Relaxed structures from a DFT study of Cu on Ga's site at the Ga core of the 30° Shockley partial in GaAs (F-43m)

They can include metastable forms and reference structures, such as a clean host or a free molecule. Learned potentials proposed many of the starting structures, and made any amorphous part.

The defect in the dipole's cell (As288CuGa287), relaxed in r2SCAN:
576
Lattice="21.4436 -19.6645 0.9696 20.3312 19.6645 -0.8532 0 0 16.0337" pbc="T T T"
As 12.494 9.405 -0.355
Ga 28.724 10.221 -0.288
As 17.198 6.132 -0.179
Ga 26.459 6.939 -0.192
As 19.489 9.394 -0.164
As 26.426 9.389 -0.205
Ga 14.827 10.218 -0.235
Ga 21.806 10.206 -0.156
As 14.85 12.679 -0.218
Ga 24.114 13.477 -0.153
As 21.915 2.85 -0.058
Ga 17.265 3.681 -0.11
Ga 24.219 3.666 -0.078
As 24.154 6.119 -0.142
Ga 19.518 6.941 -0.145
As 21.804 12.661 -0.128
Ga 17.181 13.492 -0.143
As 17.244 15.948 -0.07
As 24.135 15.931 -0.084
Ga 19.574 16.78 -0.035
As 12.972 -0.456 0.145
As 19.731 -0.416 0.074
Ga 15.218 0.414 0.06
Ga 22.035 0.398 0.06
Ga 12.988 -2.917 0.288
Ga 26.847 -2.871 0.257
As 29.289 -6.946 0.412
As 31.63 -3.6 0.413
Ga 10.729 -6.304 0.468
Ga 31.617 -6.075 0.508
As 10.758 -3.895 0.475
As 8.392 -7.008 0.593
Ga 6.098 -2.901 0.715
Ga 33.983 -2.801 0.837
As 6.138 -0.427 0.853
Ga 3.899 0.442 0.954
As 41.197 -0.42 1.072
Ga 38.897 0.413 1.111
As 34.136 -0.352 1.208
As 4.219 2.884 1.196
Ga 6.58 3.686 1.264
As 6.635 6.142 1.369
Ga 34.478 3.739 1.478
As 34.522 6.186 1.524
Ga 8.981 6.927 1.561
Ga 11.327 10.25 1.624
As 11.428 2.809 1.685
As 32.174 3.004 1.666
As 13.69 6.129 1.726
Ga 29.9 7.015 1.686
As 29.887 9.451 1.703
As 9.581 -0.621 1.763
Ga 13.745 3.674 1.803
As 27.62 6.137 1.806
Ga 16.019 6.945 1.808
As 16.001 9.401 1.781
As 22.962 9.388 1.845
Ga 18.326 10.214 1.836
Ga 25.271 10.202 1.809
As 25.262 12.653 1.833
As 18.437 2.856 1.92
As 25.383 2.854 1.933
Ga 20.75 3.669 1.934
Ga 27.682 3.678 1.864
As 20.682 6.122 1.869
Ga 22.995 6.934 1.862
As 18.338 12.67 1.863
Ga 20.658 13.488 1.885
Ga 23.023 16.774 1.948
As 30.017 -0.414 2.005
As 20.707 15.944 1.96
As 16.284 -0.414 2.12
As 23.204 -0.424 2.079
Ga 11.766 0.396 2.078
Ga 18.585 0.408 2.081
Ga 25.496 0.401 2.056
As 18.72 -16.789 2.185
Ga 21.033 -15.96 2.16
As 21.102 -13.504 2.244
As 21.039 -3.688 2.2
Ga 16.412 -2.866 2.221
Ga 23.351 -2.875 2.208
Ga 16.492 -12.67 2.301
Ga 23.422 -12.687 2.258
As 16.499 -10.219 2.331
As 23.446 -10.231 2.29
Ga 18.808 -9.406 2.289
Ga 25.771 -9.418 2.336
As 18.786 -6.954 2.276
As 25.763 -6.962 2.314
Ga 21.098 -6.14 2.263
As 14.118 -3.7 2.308
As 28.047 -3.686 2.302
Ga 30.368 -2.825 2.34
Ga 32.154 0.656 2.347
Ga 14.156 -6.154 2.352
Ga 28.089 -6.141 2.387
Ga 9.555 -3.009 2.406
As 30.448 -10.263 2.49
Ga 11.874 -9.432 2.467
As 11.861 -6.991 2.496
As 32.791 -6.94 2.544
Ga 7.233 -6.202 2.613
Ga 35.132 -6.149 2.745
As 7.249 -3.757 2.665
Ga 7.49 0.414 2.742
As 35.186 -3.69 2.815
Ga 37.541 -2.889 2.914
As 2.827 -0.425 2.96
Ga 0.542 0.421 3.006
As 37.781 -0.434 3.111
Ga 35.497 0.372 3.167
As 7.795 2.826 3.257
As 35.614 2.858 3.433
Ga 33.378 6.991 3.549
Ga 10.169 3.585 3.61
As 10.163 6.069 3.598
Ga 31.086 3.848 3.689
As 31.05 6.264 3.684
Ga 12.493 6.928 3.704
As 12.495 9.401 3.654
Ga 28.733 10.232 3.726
As 17.192 6.124 3.83
Ga 26.465 6.948 3.813
As 19.489 9.394 3.844
As 26.431 9.4 3.805
Ga 14.828 10.216 3.773
As 14.848 12.677 3.791
As 14.929 2.854 3.851
As 28.845 2.862 3.862
Ga 17.256 3.671 3.903
Ga 24.225 3.67 3.929
As 24.16 6.124 3.868
Ga 19.514 6.939 3.864
Ga 21.807 10.21 3.852
As 21.815 12.667 3.879
Ga 17.18 13.486 3.87
Ga 24.128 13.487 3.854
As 17.235 15.942 3.949
As 24.178 15.947 3.922
Ga 28.922 0.383 4.035
As 21.922 2.853 3.952
Ga 19.563 16.773 3.978
As 19.769 -0.417 4.083
As 26.635 -0.424 4.094
Ga 15.061 0.41 4.093
Ga 22.064 0.402 4.075
As 22.182 -16.783 4.156
Ga 17.575 -15.962 4.208
Ga 24.51 -15.953 4.175
As 17.579 -3.689 4.223
As 24.531 -3.694 4.234
Ga 19.881 -2.869 4.196
As 12.735 -0.434 4.2
As 17.638 -13.503 4.287
As 24.582 -13.498 4.265
Ga 19.948 -12.683 4.256
Ga 26.915 -12.686 4.332
As 19.964 -10.226 4.289
Ga 15.349 -9.41 4.347
Ga 22.28 -9.411 4.29
As 15.327 -6.961 4.34
As 22.265 -6.957 4.276
Ga 17.631 -6.141 4.282
Ga 24.586 -6.147 4.303
Ga 12.941 -2.882 4.301
Ga 26.849 -2.87 4.27
As 13.049 -10.238 4.434
As 26.949 -10.225 4.354
As 29.298 -6.937 4.417
As 31.658 -3.587 4.414
Ga 29.284 -9.41 4.466
Ga 10.669 -6.137 4.487
Ga 31.628 -6.071 4.509
As 10.636 -3.658 4.499
As 8.381 -6.986 4.606
Ga 6.167 -2.903 4.718
Ga 34.043 -2.852 4.828
As 6.41 -0.438 4.812
Ga 32.26 0.653 4.843
Ga 4.083 0.417 4.928
As 41.162 -0.426 5.103
As 34.391 -0.431 5.208
Ga 38.882 0.418 5.155
As 4.245 2.873 5.194
Ga 6.594 3.676 5.257
As 6.645 6.137 5.366
Ga 34.517 3.761 5.459
As 34.538 6.2 5.533
As 32.238 2.977 5.638
Ga 8.986 6.928 5.561
Ga 11.328 10.251 5.63
As 11.386 2.785 5.716
As 13.678 6.112 5.739
Ga 29.904 7.007 5.712
As 29.889 9.444 5.718
Ga 13.724 3.649 5.821
Ga 27.68 3.682 5.848
As 27.62 6.138 5.814
Ga 16.011 6.934 5.817
As 15.998 9.392 5.788
Ga 18.324 10.207 5.844
Ga 25.268 10.198 5.818
As 25.255 12.648 5.849
As 18.441 2.857 5.926
As 25.385 2.854 5.944
Ga 20.752 3.671 5.941
As 20.682 6.123 5.877
Ga 22.994 6.935 5.869
As 22.959 9.387 5.854
As 18.341 12.664 5.871
Ga 20.661 13.486 5.891
Ga 23.03 16.781 5.944
As 30.27 -0.345 6.006
As 20.714 15.943 5.963
As 16.304 -0.42 6.069
As 23.215 -0.421 6.106
Ga 18.596 0.408 6.057
Ga 25.512 0.402 6.09
As 18.721 -16.784 6.196
Ga 21.035 -15.953 6.172
As 21.046 -3.684 6.215
Ga 16.411 -2.872 6.215
Ga 23.359 -2.872 6.221
As 21.102 -13.498 6.253
Ga 16.508 -12.662 6.308
Ga 23.422 -12.675 6.267
As 16.505 -10.213 6.343
As 23.451 -10.22 6.298
Ga 18.814 -9.401 6.3
Ga 25.777 -9.407 6.347
As 18.79 -6.949 6.29
As 25.777 -6.948 6.322
Ga 14.161 -6.16 6.345
Ga 21.102 -6.137 6.275
As 14.119 -3.707 6.286
As 28.08 -3.662 6.304
Ga 30.404 -2.786 6.334
Ga 11.626 0.385 6.274
Ga 11.876 -9.442 6.437
As 11.864 -7 6.435
Ga 28.107 -6.124 6.393
As 30.45 -10.261 6.495
As 32.791 -6.938 6.552
Ga 7.225 -6.21 6.636
Ga 9.521 -3.006 6.624
As 7.222 -3.771 6.713
Ga 35.135 -6.163 6.762
As 35.189 -3.704 6.841
Ga 37.538 -2.886 6.936
As 2.868 -0.417 6.905
Ga 7.347 0.435 6.943
Ga 0.578 0.422 6.976
As 37.755 -0.426 7.16
Ga 35.486 0.452 7.215
As 9.515 -0.613 7.254
As 7.756 2.853 7.285
As 35.621 2.904 7.445
Ga 10.147 3.603 7.632
As 10.154 6.081 7.609
Ga 33.38 7.003 7.557
Ga 31.091 3.749 7.664
As 31.076 6.195 7.685
Ga 12.488 6.932 7.713
As 12.493 9.404 7.662
Ga 28.723 10.222 7.735
As 17.196 6.133 7.839
Ga 26.459 6.936 7.824
As 26.426 9.388 7.813
Ga 14.83 10.209 7.781
As 14.855 12.668 7.802
As 14.949 2.852 7.858
As 28.83 2.886 7.871
Ga 17.262 3.682 7.907
Ga 24.222 3.668 7.938
As 24.153 6.121 7.877
Ga 19.516 6.942 7.873
As 19.487 9.395 7.854
Ga 21.804 10.208 7.862
As 21.803 12.662 7.891
Ga 17.185 13.486 7.878
Ga 24.112 13.478 7.865
As 24.134 15.932 7.936
Ga 29.044 0.444 7.991
As 21.917 2.851 7.96
As 17.25 15.943 7.958
Ga 19.581 16.777 7.986
As 19.734 -0.414 8.096
As 26.741 -0.412 8.088
Ga 15.214 0.414 8.077
Ga 22.04 0.399 8.087
As 22.19 -16.782 8.16
Ga 17.598 -15.952 8.225
Ga 24.519 -15.955 8.175
As 17.564 -3.683 8.232
As 24.554 -3.681 8.242
Ga 19.87 -2.865 8.204
As 12.969 -0.456 8.162
As 17.644 -13.495 8.299
As 24.586 -13.5 8.265
Ga 19.955 -12.677 8.268
Ga 26.921 -12.696 8.334
As 19.972 -10.221 8.299
Ga 22.288 -9.405 8.3
As 22.277 -6.95 8.284
Ga 17.621 -6.136 8.291
Ga 24.598 -6.136 8.311
Ga 12.987 -2.917 8.305
Ga 26.881 -2.864 8.279
As 13.03 -10.214 8.443
As 26.951 -10.231 8.361
Ga 15.34 -9.407 8.356
As 15.313 -6.955 8.351
As 29.294 -6.94 8.428
As 31.638 -3.599 8.426
Ga 29.283 -9.415 8.473
Ga 10.728 -6.304 8.485
Ga 31.625 -6.084 8.522
As 10.756 -3.895 8.492
As 8.391 -7.008 8.613
Ga 6.097 -2.899 8.734
Ga 34.004 -2.882 8.838
As 6.137 -0.425 8.873
Ga 3.898 0.443 8.976
As 41.224 -0.424 9.102
As 34.301 -0.425 9.183
Ga 38.938 0.418 9.16
As 4.217 2.885 9.214
Ga 6.579 3.686 9.281
As 6.635 6.142 9.386
Ga 34.546 3.764 9.497
As 34.535 6.203 9.542
Ga 8.98 6.926 9.577
Ga 11.325 10.249 9.641
Ga 32.242 0.66 9.719
As 11.427 2.809 9.702
As 32.226 3.048 9.712
As 13.689 6.13 9.743
Ga 29.912 6.992 9.705
As 29.893 9.433 9.715
As 9.58 -0.621 9.78
Ga 13.743 3.674 9.82
As 27.624 6.136 9.821
Ga 16.017 6.946 9.827
As 15.999 9.401 9.803
Ga 25.27 10.201 9.825
As 18.435 2.857 9.936
As 25.387 2.852 9.947
Ga 20.748 3.671 9.95
Ga 27.679 3.681 9.889
As 20.681 6.123 9.886
Ga 22.993 6.936 9.879
As 22.961 9.389 9.862
Ga 18.325 10.213 9.855
As 18.337 12.669 9.886
As 25.261 12.653 9.85
Ga 20.657 13.487 9.905
As 20.706 15.943 9.984
Ga 23.022 16.774 9.969
As 16.28 -0.414 10.136
As 23.241 -0.418 10.09
As 30.139 -0.402 10.11
Ga 11.764 0.396 10.095
Ga 18.579 0.409 10.096
Ga 25.55 0.4 10.077
As 18.731 -16.783 10.212
Ga 21.043 -15.955 10.182
As 21.049 -3.682 10.215
Ga 16.41 -2.867 10.237
Ga 23.363 -2.87 10.223
As 21.108 -13.499 10.262
Ga 16.509 -12.661 10.32
Ga 23.428 -12.681 10.275
As 16.505 -10.213 10.347
As 23.452 -10.224 10.307
Ga 18.814 -9.401 10.306
As 25.775 -6.951 10.332
As 18.791 -6.949 10.292
Ga 21.104 -6.135 10.278
As 14.117 -3.702 10.324
As 28.078 -3.668 10.326
Ga 25.778 -9.41 10.354
Ga 14.156 -6.156 10.368
Ga 28.104 -6.13 10.408
Ga 9.554 -3.009 10.423
Ga 30.425 -2.855 10.398
As 30.447 -10.263 10.507
Ga 11.875 -9.437 10.481
As 11.861 -6.995 10.51
As 32.786 -6.94 10.567
Ga 7.232 -6.2 10.63
As 7.249 -3.756 10.683
Ga 35.132 -6.163 10.763
As 35.182 -3.709 10.843
Ga 7.491 0.415 10.76
Ga 37.531 -2.888 10.933
As 2.829 -0.425 10.985
Ga 0.545 0.42 11.041
As 37.753 -0.428 11.125
Ga 35.483 0.43 11.258
As 7.795 2.827 11.274
As 35.614 2.898 11.484
Ga 10.169 3.586 11.627
As 10.163 6.07 11.615
Ga 33.382 6.99 11.577
As 31.063 6.228 11.696
Ga 12.492 6.93 11.721
As 12.493 9.403 11.672
Ga 28.736 10.226 11.737
Ga 31.068 3.801 11.788
As 17.191 6.125 11.848
Ga 26.465 6.947 11.831
As 26.432 9.399 11.818
Ga 14.824 10.221 11.794
As 14.841 12.684 11.818
As 14.929 2.854 11.868
As 28.823 2.87 11.894
Ga 17.255 3.671 11.919
Ga 24.224 3.67 11.944
As 24.16 6.124 11.881
Ga 19.513 6.939 11.882
As 19.489 9.394 11.862
Ga 21.807 10.209 11.87
As 21.815 12.667 11.897
Ga 17.172 13.492 11.889
Ga 24.128 13.487 11.872
As 24.179 15.946 11.941
As 21.921 2.853 11.963
As 17.223 15.949 11.973
Ga 19.553 16.775 11.998
As 19.771 -0.417 12.09
As 26.701 -0.417 12.108
Ga 15.059 0.41 12.109
Ga 22.066 0.402 12.075
As 22.182 -16.783 12.18
Ga 17.583 -15.952 12.238
Ga 24.51 -15.953 12.195
As 17.579 -3.688 12.237
As 24.54 -3.688 12.248
Ga 19.881 -2.869 12.209
As 12.734 -0.435 12.217
Ga 29.005 0.421 12.162
As 17.642 -13.494 12.311
As 24.581 -13.499 12.283
Ga 19.952 -12.678 12.275
Ga 26.913 -12.688 12.349
As 19.967 -10.221 12.307
Ga 22.283 -9.408 12.307
As 22.268 -6.953 12.291
Ga 17.631 -6.14 12.297
Ga 24.59 -6.143 12.32
Ga 12.941 -2.883 12.317
Ga 26.862 -2.868 12.297
As 13.047 -10.239 12.449
As 26.947 -10.228 12.372
Ga 15.348 -9.41 12.365
As 15.327 -6.962 12.356
As 29.292 -6.943 12.44
Ga 29.281 -9.413 12.484
Ga 10.67 -6.14 12.502
Ga 31.62 -6.073 12.537
As 10.636 -3.66 12.515
As 31.656 -3.599 12.472
As 8.383 -6.991 12.619
Ga 6.167 -2.902 12.735
Ga 34.038 -2.812 12.839
As 6.413 -0.438 12.831
Ga 4.086 0.416 12.948
As 34.185 -0.389 13.116
As 41.134 -0.424 13.125
Ga 38.839 0.411 13.19
As 4.247 2.872 13.213
Ga 6.595 3.676 13.275
As 6.645 6.136 13.383
Ga 34.459 3.789 13.513
Cu 32.216 0.655 13.61
As 34.539 6.222 13.562
Ga 8.985 6.928 13.579
Ga 11.326 10.253 13.649
As 11.387 2.785 13.733
As 32.22 2.946 13.695
Ga 29.911 6.998 13.728
As 29.891 9.438 13.726
Ga 13.725 3.65 13.837
As 13.678 6.113 13.756
As 27.62 6.142 13.829
Ga 16.01 6.936 13.835
As 15.996 9.395 13.807
Ga 25.269 10.197 13.834
As 18.442 2.856 13.941
Ga 27.665 3.688 13.893
As 20.683 6.122 13.892
Ga 22.996 6.933 13.885
As 22.96 9.386 13.87
Ga 18.323 10.21 13.861
As 25.256 12.647 13.864
As 18.338 12.667 13.887
Ga 20.659 13.487 13.907
As 25.375 2.851 13.956
Ga 20.753 3.67 13.955
As 20.712 15.943 13.978
Ga 23.028 16.78 13.96
As 16.305 -0.42 14.083
As 23.204 -0.424 14.103
As 30.235 -0.37 14.134
Ga 18.598 0.408 14.068
Ga 25.499 0.395 14.082
As 18.711 -16.791 14.224
Ga 21.026 -15.958 14.194
As 21.042 -3.685 14.229
Ga 16.412 -2.872 14.23
Ga 23.354 -2.874 14.232
As 21.096 -13.503 14.272
Ga 16.507 -12.651 14.332
Ga 23.415 -12.682 14.286
As 23.443 -10.228 14.316
Ga 18.814 -9.398 14.317
As 25.762 -6.964 14.341
As 18.789 -6.947 14.306
Ga 21.101 -6.137 14.29
As 14.12 -3.707 14.302
As 28.055 -3.691 14.331
Ga 11.628 0.385 14.291
As 16.507 -10.205 14.362
Ga 25.768 -9.418 14.364
Ga 14.161 -6.16 14.362
Ga 28.087 -6.142 14.416
Ga 30.362 -2.788 14.381
As 30.449 -10.263 14.513
Ga 11.876 -9.442 14.455
As 11.864 -7.001 14.451
As 32.785 -6.939 14.575
Ga 7.227 -6.213 14.649
Ga 9.523 -3.007 14.64
As 7.225 -3.773 14.729
Ga 35.12 -6.135 14.784
As 35.16 -3.676 14.869
As 2.861 -0.417 14.92
Ga 37.508 -2.869 14.953
Ga 0.568 0.419 14.99
Ga 7.351 0.435 14.96
As 37.639 -0.407 15.17
Ga 35.305 0.429 15.19
As 9.517 -0.614 15.27
As 7.758 2.853 15.302
As 35.581 2.887 15.466
Ga 10.148 3.603 15.649
As 10.154 6.081 15.626
Ga 33.364 7.01 15.583
Ga 31.082 3.766 15.673
As 31.059 6.211 15.716
Ga 12.489 6.932 15.73
As 14.951 2.852 15.875
As 28.819 2.875 15.886
Ga 28.926 0.413 15.992
As 26.645 -0.424 16.104
As 22.189 -16.786 16.177
Ga 17.557 -15.965 16.243
Ga 24.517 -15.957 16.192
As 17.563 -3.683 16.249
Ga 19.868 -2.867 16.219
As 17.632 -13.505 16.318
As 24.584 -13.503 16.282
Ga 19.942 -12.685 16.286
As 19.964 -10.229 16.316
Ga 22.279 -9.413 16.318
As 22.265 -6.959 16.301
Ga 17.62 -6.136 16.308
Ga 24.584 -6.148 16.328
As 24.53 -3.695 16.259
Ga 26.918 -12.699 16.351
As 26.948 -10.236 16.378
Ga 15.337 -9.404 16.375
As 15.313 -6.953 16.369
As 13.027 -10.207 16.464
Ga 29.28 -9.417 16.491
